Relaxed structures: amorphous Hf0.9Lu0.1O1.95 on GaN

The learned potential PET-MAD made the insulator by melting and quenching. DFT then relaxed each cell, the stacks only partly.

A periodic stack with two interfaces, and hydrogen caps where the channel is cut (Ga120H18Hf32Lu4N120O79), relaxed in r2SCAN:
373
Lattice="9.5674 5.5237 0 -9.5674 5.5237 0 0 0 44.5416" pbc="T T T"
Ga 1.591 2.765 0.044
Ga 4.776 2.779 0.035
Ga 6.381 5.541 0.012
Ga -3.179 5.559 0.036
Ga -0.006 5.564 0.077
Ga -1.58 8.335 0.126
N -3.177 1.871 0.615
N -0.024 1.86 0.614
N -8.005 4.646 0.569
N -4.802 4.628 0.619
N 1.626 4.626 0.595
N 4.792 4.626 0.643
N 3.205 7.421 0.6
N 3.175 1.838 0.669
N -1.594 4.612 0.673
N 7.981 4.671 0.661
N -3.184 7.398 0.654
N 0.008 7.409 0.718
Ga -3.187 1.848 2.576
Ga -0.009 1.839 2.578
Ga -7.981 4.612 2.554
Ga -4.792 4.603 2.578
Ga -1.595 4.599 2.604
Ga 1.605 4.608 2.576
Ga 4.784 4.607 2.587
Ga 7.977 4.621 2.602
Ga -6.38 7.359 2.602
Ga -3.191 7.368 2.604
Ga 0.006 7.373 2.63
Ga 3.193 7.375 2.565
N 0 0 3.237
N -4.784 2.762 3.237
N -1.595 2.762 3.237
N 1.595 2.762 3.237
N 4.784 2.762 3.237
N -6.378 5.524 3.237
N -3.189 5.524 3.237
N 0 5.524 3.237
N 3.189 5.524 3.237
N 6.378 5.524 3.237
N -1.595 8.286 3.237
N 1.595 8.286 3.237
Ga 0 0 5.194
Ga -4.784 2.762 5.194
Ga -1.595 2.762 5.194
Ga 1.595 2.762 5.194
Ga 4.784 2.762 5.194
Ga -6.378 5.524 5.194
Ga -3.189 5.524 5.194
Ga 0 5.524 5.194
Ga 3.189 5.524 5.194
Ga 6.378 5.524 5.194
Ga -1.595 8.286 5.194
Ga 1.595 8.286 5.194
N -3.189 1.841 5.835
N 0 1.841 5.835
N 3.189 1.841 5.835
N -7.973 4.603 5.835
N -4.784 4.603 5.835
N -1.595 4.603 5.835
N 1.595 4.603 5.835
N 4.784 4.603 5.835
N 7.973 4.603 5.835
N -3.189 7.365 5.835
N 0 7.365 5.835
N 3.189 7.365 5.835
Ga -3.189 1.841 7.792
Ga 0 1.841 7.792
Ga 3.189 1.841 7.792
Ga -7.973 4.603 7.792
Ga -4.784 4.603 7.792
Ga -1.595 4.603 7.792
Ga 1.595 4.603 7.792
Ga 4.784 4.603 7.792
Ga 7.973 4.603 7.792
Ga -3.189 7.365 7.792
Ga 0 7.365 7.792
Ga 3.189 7.365 7.792
N 0 0 8.432
N -4.784 2.762 8.432
N -1.595 2.762 8.432
N 1.595 2.762 8.432
N 4.784 2.762 8.432
N -6.378 5.524 8.432
N -3.189 5.524 8.432
N 0 5.524 8.432
N 3.189 5.524 8.432
N 6.378 5.524 8.432
N -1.595 8.286 8.432
N 1.595 8.286 8.432
Ga 0 0 10.389
Ga -4.784 2.762 10.389
Ga -1.595 2.762 10.389
Ga 1.595 2.762 10.389
Ga 4.784 2.762 10.389
Ga -6.378 5.524 10.389
Ga -3.189 5.524 10.389
Ga 0 5.524 10.389
Ga 3.189 5.524 10.389
Ga 6.378 5.524 10.389
Ga -1.595 8.286 10.389
Ga 1.595 8.286 10.389
N -3.189 1.841 11.029
N 0 1.841 11.029
N 3.189 1.841 11.029
N -7.973 4.603 11.029
N -4.784 4.603 11.029
N -1.595 4.603 11.029
N 1.595 4.603 11.029
N 4.784 4.603 11.029
N 7.973 4.603 11.029
N -3.189 7.365 11.029
N 0 7.365 11.029
N 3.189 7.365 11.029
H -3.189 1.841 12.049
H 0 1.841 12.049
H 3.189 1.841 12.049
H -7.973 4.603 12.049
H -1.595 4.603 12.049
H 4.784 4.603 12.049
H -3.189 7.365 12.049
H 0 7.365 12.049
H 3.189 7.365 12.049
H -3.189 1.841 16.009
H 0 1.841 16.009
H 3.189 1.841 16.009
H -7.973 4.603 16.009
H -1.595 4.603 16.009
H 4.784 4.603 16.009
H -3.189 7.365 16.009
H 0 7.365 16.009
H 3.189 7.365 16.009
N -3.189 1.841 17.029
N 0 1.841 17.029
N 3.189 1.841 17.029
N -7.973 4.603 17.029
N -4.784 4.603 17.029
N -1.595 4.603 17.029
N 1.595 4.603 17.029
N 4.784 4.603 17.029
N 7.973 4.603 17.029
N -3.189 7.365 17.029
N 0 7.365 17.029
N 3.189 7.365 17.029
Ga 0 0 17.669
Ga -4.784 2.762 17.669
Ga -1.595 2.762 17.669
Ga 1.595 2.762 17.669
Ga 4.784 2.762 17.669
Ga -6.378 5.524 17.669
Ga -3.189 5.524 17.669
Ga 0 5.524 17.669
Ga 3.189 5.524 17.669
Ga 6.378 5.524 17.669
Ga -1.595 8.286 17.669
Ga 1.595 8.286 17.669
N 0 0 19.626
N -4.784 2.762 19.626
N -1.595 2.762 19.626
N 1.595 2.762 19.626
N 4.784 2.762 19.626
N -6.378 5.524 19.626
N -3.189 5.524 19.626
N 0 5.524 19.626
N 3.189 5.524 19.626
N 6.378 5.524 19.626
N -1.595 8.286 19.626
N 1.595 8.286 19.626
Ga -3.189 1.841 20.266
Ga 0 1.841 20.266
Ga 3.189 1.841 20.266
Ga -7.973 4.603 20.266
Ga -4.784 4.603 20.266
Ga -1.595 4.603 20.266
Ga 1.595 4.603 20.266
Ga 4.784 4.603 20.266
Ga 7.973 4.603 20.266
Ga -3.189 7.365 20.266
Ga 0 7.365 20.266
Ga 3.189 7.365 20.266
N -3.189 1.841 22.223
N 0 1.841 22.223
N 3.189 1.841 22.223
N -7.973 4.603 22.223
N -4.784 4.603 22.223
N -1.595 4.603 22.223
N 1.595 4.603 22.223
N 4.784 4.603 22.223
N 7.973 4.603 22.223
N -3.189 7.365 22.223
N 0 7.365 22.223
N 3.189 7.365 22.223
Ga 0 0 22.863
Ga -4.784 2.762 22.863
Ga -1.595 2.762 22.863
Ga 1.595 2.762 22.863
Ga 4.784 2.762 22.863
Ga -6.378 5.524 22.863
Ga -3.189 5.524 22.863
Ga 0 5.524 22.863
Ga 3.189 5.524 22.863
Ga 6.378 5.524 22.863
Ga -1.595 8.286 22.863
Ga 1.595 8.286 22.863
N 0 0 24.82
N -4.784 2.762 24.82
N -1.595 2.762 24.82
N 1.595 2.762 24.82
N 4.784 2.762 24.82
N -6.378 5.524 24.82
N -3.189 5.524 24.82
N 0 5.524 24.82
N 3.189 5.524 24.82
N 6.378 5.524 24.82
N -1.595 8.286 24.82
N 1.595 8.286 24.82
Ga -3.188 1.84 25.471
Ga -0.008 1.846 25.472
Ga -4.793 4.604 25.469
Ga -1.592 4.595 25.455
Ga 1.597 4.593 25.455
Ga 4.784 4.603 25.476
Ga -6.366 7.353 25.478
Ga -3.19 7.372 25.456
Ga -0.001 7.363 25.456
Ga 3.193 7.358 25.489
Ga -1.59 10.122 25.485
Ga 1.591 10.125 25.478
N -0.024 1.848 27.42
N 1.592 4.534 27.389
N -4.79 4.59 27.422
N -1.595 4.582 27.403
N 4.783 4.593 27.42
N -6.333 7.298 27.435
N 0.005 7.319 27.401
N 6.376 7.349 27.416
N -3.184 7.367 27.397
N -1.574 10.084 27.447
N 1.575 10.088 27.427
N 3.199 7.33 27.477
Ga 1.628 2.677 28.016
Ga -3.181 5.526 27.96
Ga 0.012 5.471 28.002
Ga 1.575 8.244 28.045
Ga 0.001 0.002 28.079
Ga -4.761 2.752 28.057
Ga -1.622 2.758 28.099
Ga -6.396 5.457 28.141
Ga 3.162 5.453 28.084
Ga 6.393 5.498 28.067
Ga -1.579 8.237 28.065
Ga -4.773 8.285 28.074
O -3.126 5.594 29.825
O 0.026 0.298 29.88
O 1.829 2.458 29.854
O -1.934 2.86 29.948
O -4.77 3.04 29.934
O 3.01 5.103 29.885
O 0.154 5.387 29.859
O 6.458 5.551 29.88
O -1.518 7.867 29.911
O 1.518 8.005 29.922
O -4.507 8.4 29.914
O -6.664 5.176 29.955
Hf 1.463 4.141 30.98
Hf -3.236 7.344 31.022
Hf -3.271 3.976 31.05
Hf 0.031 7.046 31.133
Lu -1.628 0.985 31.189
Lu 4.823 4.866 31.17
Hf -7.959 6.281 31.178
Hf 3.068 8.575 31.159
O 0.45 2.559 31.977
O 3.757 6.832 32.028
O -3.801 5.778 32.219
O -7.064 4.596 32.347
O 0.604 5.472 32.314
O -4.822 3.595 32.409
O 2.975 4.226 32.386
O -9.469 5.475 32.362
O 6.232 5.928 32.429
O -1.574 7.397 32.39
O 1.274 7.98 32.52
O -2.283 2.876 32.645
O -3.971 8.649 32.571
O -6.504 6.916 32.717
Hf 5.424 7.419 33.407
Hf -5.354 5.29 33.527
Lu 2.301 6.069 33.638
Hf 0.849 9.64 33.624
Hf -0.415 2.826 33.894
Hf 3.476 2.925 33.891
Hf -2.576 8.105 34.034
O -1.201 9.585 34.27
O 1.469 3.192 34.527
O -4.472 7.116 34.589
O 3.791 7.352 34.651
O -0.595 1.148 34.816
O -4.163 4.368 34.915
O -7.183 4.742 34.881
O 3.563 4.731 34.988
O 6.313 6.596 35.052
O -1.215 3.969 35.345
O 0.716 8.246 35.304
O 1.15 5.583 35.49
O -1.943 6.741 35.548
O 6.255 3.768 35.628
Hf 7.785 5.4 35.739
O 3.21 2.282 36.051
Hf -2.764 4.774 36.193
Lu 4.609 6.217 36.238
Hf 2.025 3.914 36.46
Hf -0.036 6.72 36.489
Hf -4.46 7.87 36.571
Hf 1.849 9.363 36.63
O 0.202 10.644 37.037
O 4.007 4.28 37.465
O -4.104 5.96 37.511
O 6.654 5.969 37.49
O 3.532 8.027 37.52
O 0.925 2.634 37.688
O -3.293 3.375 37.708
O 0.886 7.95 37.838
O -6.822 5.136 38.004
O 1.427 5.361 38.001
O -1.349 5.78 37.972
O -3.379 8.377 38.244
Hf 1.025 0.828 38.436
Hf -5.058 4.1 38.65
Hf -2.549 1.748 38.954
Hf 2.344 7.053 39.055
Hf 4.959 4.199 39.206
Hf -2.821 6.648 39.242
Hf 0.038 4.74 39.454
O -0.718 0.897 39.624
O 3.854 5.903 39.813
O 4.069 2.716 40.034
O -1.454 3.245 39.997
O -4.013 2.542 40.093
O -4.092 5.224 40.061
O 2.942 8.834 40.052
O 6.379 5.456 40.183
O 0.908 6.444 40.288
O 1.105 3.422 40.444
O -7.838 6.26 40.425
O -2.241 8.146 40.52
O -1.514 5.669 40.582
O 0.056 9.283 40.636
Hf -0.056 2.083 41.361
Hf 1.807 9.85 41.408
Hf -1.706 10.003 41.395
Hf -2.952 4.052 41.489
Hf 4.963 6.524 41.604
Hf -0.465 7.242 41.599
Hf 3.141 1.955 41.652
O -0.194 0.168 42.482
O -4.372 2.786 42.612
O -1.498 2.894 42.594
O -6.518 5.565 42.597
O 1.505 2.469 42.741
O 6.46 5.555 42.673
O 3.571 5.833 42.704
O 1.42 8.377 42.686
O 4.491 2.663 42.794
O -3.194 5.409 42.783
O -0.143 5.861 42.865
O -1.45 8.619 42.853
Ga -0.035 0.045 44.435
Ga -4.751 2.806 44.485
Ga -1.593 2.808 44.512
Ga -6.382 5.547 44.502
Ga 3.221 5.569 44.481
Ga 1.573 8.294 44.532

A periodic stack with two interfaces, and hydrogen caps where the channel is cut (Ga120H18Hf32Lu4N120O79), relaxed in r2SCAN:
373
Lattice="9.5674 5.5237 0 -9.5674 5.5237 0 0 0 44.6002" pbc="T T T"
Ga -1.613 2.791 0.012
Ga -6.367 5.5 -0.004
Ga 6.408 5.523 0.045
Ga -1.601 8.267 0.03
Ga -9.508 5.507 0.098
Ga -3.184 5.534 0.114
Ga -4.801 8.271 0.052
N 1.627 4.604 0.523
N -0.007 1.861 0.621
N -4.781 4.575 0.649
N -1.557 4.626 0.644
N -0.011 7.331 0.63
N 3.2 7.33 0.576
N -1.565 10.114 0.642
N -3.172 1.841 0.659
N 4.818 4.595 0.651
N -6.398 7.349 0.653
N -3.198 7.376 0.686
N 1.628 10.099 0.694
Ga 1.6 4.608 2.533
Ga -3.187 1.845 2.6
Ga 3.183 1.838 2.594
Ga 0 1.85 2.587
Ga -4.79 4.596 2.596
Ga -1.58 4.609 2.591
Ga 4.784 4.605 2.591
Ga -3.191 7.371 2.617
Ga -0.002 7.354 2.577
Ga 3.19 7.356 2.556
Ga -1.593 10.122 2.6
Ga 1.604 10.119 2.613
N 0 0 3.237
N -4.784 2.762 3.237
N -1.595 2.762 3.237
N 1.595 2.762 3.237
N 4.784 2.762 3.237
N -6.378 5.524 3.237
N -3.189 5.524 3.237
N 0 5.524 3.237
N 3.189 5.524 3.237
N 6.378 5.524 3.237
N -1.595 8.286 3.237
N 1.595 8.286 3.237
Ga 0 0 5.194
Ga -4.784 2.762 5.194
Ga -1.595 2.762 5.194
Ga 1.595 2.762 5.194
Ga 4.784 2.762 5.194
Ga -6.378 5.524 5.194
Ga -3.189 5.524 5.194
Ga 0 5.524 5.194
Ga 3.189 5.524 5.194
Ga 6.378 5.524 5.194
Ga -1.595 8.286 5.194
Ga 1.595 8.286 5.194
N -3.189 1.841 5.835
N 0 1.841 5.835
N 3.189 1.841 5.835
N -7.973 4.603 5.835
N -4.784 4.603 5.835
N -1.595 4.603 5.835
N 1.595 4.603 5.835
N 4.784 4.603 5.835
N 7.973 4.603 5.835
N -3.189 7.365 5.835
N 0 7.365 5.835
N 3.189 7.365 5.835
Ga -3.189 1.841 7.792
Ga 0 1.841 7.792
Ga 3.189 1.841 7.792
Ga -7.973 4.603 7.792
Ga -4.784 4.603 7.792
Ga -1.595 4.603 7.792
Ga 1.595 4.603 7.792
Ga 4.784 4.603 7.792
Ga 7.973 4.603 7.792
Ga -3.189 7.365 7.792
Ga 0 7.365 7.792
Ga 3.189 7.365 7.792
N 0 0 8.432
N -4.784 2.762 8.432
N -1.595 2.762 8.432
N 1.595 2.762 8.432
N 4.784 2.762 8.432
N -6.378 5.524 8.432
N -3.189 5.524 8.432
N 0 5.524 8.432
N 3.189 5.524 8.432
N 6.378 5.524 8.432
N -1.595 8.286 8.432
N 1.595 8.286 8.432
Ga 0 0 10.389
Ga -4.784 2.762 10.389
Ga -1.595 2.762 10.389
Ga 1.595 2.762 10.389
Ga 4.784 2.762 10.389
Ga -6.378 5.524 10.389
Ga -3.189 5.524 10.389
Ga 0 5.524 10.389
Ga 3.189 5.524 10.389
Ga 6.378 5.524 10.389
Ga -1.595 8.286 10.389
Ga 1.595 8.286 10.389
N -3.189 1.841 11.029
N 0 1.841 11.029
N 3.189 1.841 11.029
N -7.973 4.603 11.029
N -4.784 4.603 11.029
N -1.595 4.603 11.029
N 1.595 4.603 11.029
N 4.784 4.603 11.029
N 7.973 4.603 11.029
N -3.189 7.365 11.029
N 0 7.365 11.029
N 3.189 7.365 11.029
H -3.189 1.841 12.049
H 0 1.841 12.049
H 3.189 1.841 12.049
H -7.973 4.603 12.049
H -1.595 4.603 12.049
H 4.784 4.603 12.049
H -3.189 7.365 12.049
H 0 7.365 12.049
H 3.189 7.365 12.049
H -3.189 1.841 16.009
H 0 1.841 16.009
H 3.189 1.841 16.009
H -7.973 4.603 16.009
H -1.595 4.603 16.009
H 4.784 4.603 16.009
H -3.189 7.365 16.009
H 0 7.365 16.009
H 3.189 7.365 16.009
N -3.189 1.841 17.029
N 0 1.841 17.029
N 3.189 1.841 17.029
N -7.973 4.603 17.029
N -4.784 4.603 17.029
N -1.595 4.603 17.029
N 1.595 4.603 17.029
N 4.784 4.603 17.029
N 7.973 4.603 17.029
N -3.189 7.365 17.029
N 0 7.365 17.029
N 3.189 7.365 17.029
Ga 0 0 17.669
Ga -4.784 2.762 17.669
Ga -1.595 2.762 17.669
Ga 1.595 2.762 17.669
Ga 4.784 2.762 17.669
Ga -6.378 5.524 17.669
Ga -3.189 5.524 17.669
Ga 0 5.524 17.669
Ga 3.189 5.524 17.669
Ga 6.378 5.524 17.669
Ga -1.595 8.286 17.669
Ga 1.595 8.286 17.669
N 0 0 19.626
N -4.784 2.762 19.626
N -1.595 2.762 19.626
N 1.595 2.762 19.626
N 4.784 2.762 19.626
N -6.378 5.524 19.626
N -3.189 5.524 19.626
N 0 5.524 19.626
N 3.189 5.524 19.626
N 6.378 5.524 19.626
N -1.595 8.286 19.626
N 1.595 8.286 19.626
Ga -3.189 1.841 20.266
Ga 0 1.841 20.266
Ga 3.189 1.841 20.266
Ga -7.973 4.603 20.266
Ga -4.784 4.603 20.266
Ga -1.595 4.603 20.266
Ga 1.595 4.603 20.266
Ga 4.784 4.603 20.266
Ga 7.973 4.603 20.266
Ga -3.189 7.365 20.266
Ga 0 7.365 20.266
Ga 3.189 7.365 20.266
N -3.189 1.841 22.223
N 0 1.841 22.223
N 3.189 1.841 22.223
N -7.973 4.603 22.223
N -4.784 4.603 22.223
N -1.595 4.603 22.223
N 1.595 4.603 22.223
N 4.784 4.603 22.223
N 7.973 4.603 22.223
N -3.189 7.365 22.223
N 0 7.365 22.223
N 3.189 7.365 22.223
Ga 0 0 22.863
Ga -4.784 2.762 22.863
Ga -1.595 2.762 22.863
Ga 1.595 2.762 22.863
Ga 4.784 2.762 22.863
Ga -6.378 5.524 22.863
Ga -3.189 5.524 22.863
Ga 0 5.524 22.863
Ga 3.189 5.524 22.863
Ga 6.378 5.524 22.863
Ga -1.595 8.286 22.863
Ga 1.595 8.286 22.863
N 0 0 24.82
N -4.784 2.762 24.82
N -1.595 2.762 24.82
N 1.595 2.762 24.82
N 4.784 2.762 24.82
N -6.378 5.524 24.82
N -3.189 5.524 24.82
N 0 5.524 24.82
N 3.189 5.524 24.82
N 6.378 5.524 24.82
N -1.595 8.286 24.82
N 1.595 8.286 24.82
Ga -7.974 4.603 25.449
Ga 7.97 4.61 25.438
Ga -0.008 1.836 25.474
Ga 3.186 1.846 25.456
Ga -4.78 4.606 25.503
Ga -1.6 4.608 25.46
Ga 1.592 4.611 25.473
Ga 4.785 4.607 25.474
Ga -3.197 7.36 25.487
Ga 0.004 7.365 25.465
Ga 3.196 7.369 25.466
Ga 6.377 7.363 25.488
N -0.029 1.819 27.438
N 3.157 1.871 27.4
N -7.975 4.605 27.378
N -1.618 4.624 27.385
N 1.579 4.634 27.439
N 4.781 4.617 27.429
N 7.957 4.621 27.36
N 0.002 7.381 27.421
N 3.21 7.381 27.402
N -4.791 4.63 27.491
N -3.216 7.371 27.468
N 6.375 7.354 27.45
Ga 1.548 2.78 28.018
Ga -6.418 5.554 28.02
Ga -1.595 8.332 27.986
Ga 1.616 8.295 28.022
Ga -0.012 11.004 28.044
Ga -1.612 2.788 28.059
Ga 4.743 2.78 28.059
Ga -3.175 5.528 28.142
Ga -0.039 5.539 28.057
Ga 6.395 5.512 28.067
Ga 3.188 5.556 28.059
Ga 4.783 8.281 28.13
O -6.776 5.803 29.848
O -1.617 8.405 29.825
O 1.882 8.372 29.843
O -0.043 10.558 29.837
O -4.572 2.806 29.942
O 1.376 2.827 29.877
O 4.398 2.913 29.903
O -1.605 3.062 29.871
O 6.477 5.198 29.938
O -0.228 5.564 29.901
O 3.35 5.702 29.898
O -2.983 5.532 30.036
Hf 2.859 2.07 31.049
Hf 4.773 4.711 31.042
Hf -1.544 6.793 31.032
Hf 1.645 10.085 31.017
Hf -3.325 3.707 31.116
Hf -0.092 3.789 31.155
Hf -1.594 10.004 31.262
Hf 2.256 6.94 31.41
O 1.465 5.027 31.769
O 0.324 7.644 31.801
O 2.867 8.842 32.145
O -1.711 3.273 32.299
O 3.735 3.415 32.301
O 3.996 6.107 32.252
O -2.189 8.307 32.288
O 0.114 10.843 32.273
O 1.157 2.599 32.402
O -6.792 5.975 32.353
O 6.333 5.039 32.537
O -4.042 5.144 32.472
O -1.042 5.613 32.611
O -4.148 2.785 33.161
Hf 2.203 4.304 33.493
Hf -5.61 4.369 33.483
O 1.997 6.668 33.624
Hf 1.19 0.909 33.781
Hf -0.03 7.047 33.821
Hf 5.093 6.476 33.906
Lu -2.352 4.532 34.014
O -0.419 9 34.092
O -7.415 4.813 34.483
Hf -2.452 9.115 34.48
O 2.211 2.497 34.722
O -2.095 6.862 34.701
O 3.679 5 34.847
O 0.775 4.984 34.901
O 6.649 5.778 34.958
O -1.247 3.12 35.188
O -4.376 4.82 35.278
O 0.01 0.492 35.37
O 4.061 7.629 35.352
O -4.105 8.323 35.444
Hf 2.434 6.434 35.84
O 0.763 7.492 35.763
Hf 0.578 9.546 35.914
Hf -1.679 1.375 36.183
Lu 3.507 3.103 36.231
O -1.584 9.318 36.234
Hf -3.423 6.574 36.336
Hf -0.102 4.231 36.646
O -1.766 5.282 36.695
O 2.512 9.467 36.846
Hf -4.906 3.518 36.911
O -3.321 2.373 37.214
O 2.142 4.592 37.17
O -5.522 6.997 37.465
O -0.542 2.601 37.638
O 2.755 7.044 37.804
O -3.854 5.144 37.896
O 7.819 5.847 37.868
O -2.616 7.429 38.004
O 0.265 9.299 37.955
O 0.001 5.385 38.483
Lu -1.764 9.384 38.479
O -5.582 3.811 38.84
Hf 2.005 8.859 38.765
Hf -2.006 5.676 38.852
Lu -2.099 1.985 39.119
Hf 1.998 5.582 39.053
Hf -5.534 5.856 39.136
O -7.425 5.069 39.915
O 1.382 7.283 40.046
O 3.842 5.404 40.099
O -1.67 4.021 40.275
O 6.762 5.726 40.257
O -3.87 2.5 40.355
O 1.627 4.078 40.426
O -3.953 5.65 40.441
O 5.447 3.202 40.481
O -1.637 6.848 40.478
O -6.391 7.296 40.478
O -0.613 9.36 40.584
O -0.32 1.533 40.806
Hf 3.618 3.626 41.274
Hf 5.146 6.39 41.392
Hf -0.011 3.613 41.521
Hf 0.007 7.571 41.548
Hf 8.235 5.376 41.569
Hf -7.778 6.22 41.555
Hf -3.321 7.333 41.647
Hf -3.321 3.933 41.667
O 0.012 5.478 42.544
O 1.549 2.658 42.645
O -4.541 2.63 42.74
O 3.709 5.307 42.655
O -1.691 3.124 42.754
O -6.508 5.503 42.787
O 6.583 5.648 42.79
O -4.864 8.15 42.821
O -1.741 8.185 42.76
O 1.295 8.217 42.819
O -9.358 5.545 42.864
O -3.282 5.596 42.881
Ga 0.014 5.529 44.47
Ga 3.265 5.495 44.467
Ga 1.607 2.734 44.555
Ga 1.59 8.283 44.593
Ga 4.794 8.262 44.587
